Relaxed point defects in La3W2N6 (I4/mmm)

Each is one defect in a periodic cell, named by the atoms that it adds and removes. Nearby atoms may have rearranged, and its site needn't be the most stable one. Unless it was free, the lattice is the bulk crystal's, which may come from another functional.

One interstitial He atom (HeLa6N12W4), relaxed in r2SCAN with the lattice free:
23
Lattice="4.0174 4.0174 0 4.0197 -4.0197 0 -10.0493 10.0493 -10.0147" pbc="T T T"
N -4.02 6.029 -8.25
N -6.03 8.039 -8.318
N -2.012 8.038 -8.192
N -4.021 10.048 -8.236
W -4.017 8.04 -8.043
W -4.026 12.055 -8.043
La -2.011 5.941 -6.4
La -6.029 6.117 -6.4
N -3.878 4.021 -6.111
N -4.163 8.037 -6.111
He -2.012 8.038 -5.007
N 2.007 1.867 -3.904
N -2.008 2.152 -3.904
La 0.088 0 -3.614
La -0.089 4.018 -3.614
W 2.01 2.012 -1.972
W 6.026 2.004 -1.972
N -0.001 2.009 -1.764
N 4.018 2.008 -1.778
N 2.008 4.018 -1.822
N 2.009 -0.001 -1.697
La 0.005 0.005 0
La 4.014 -0.006 0
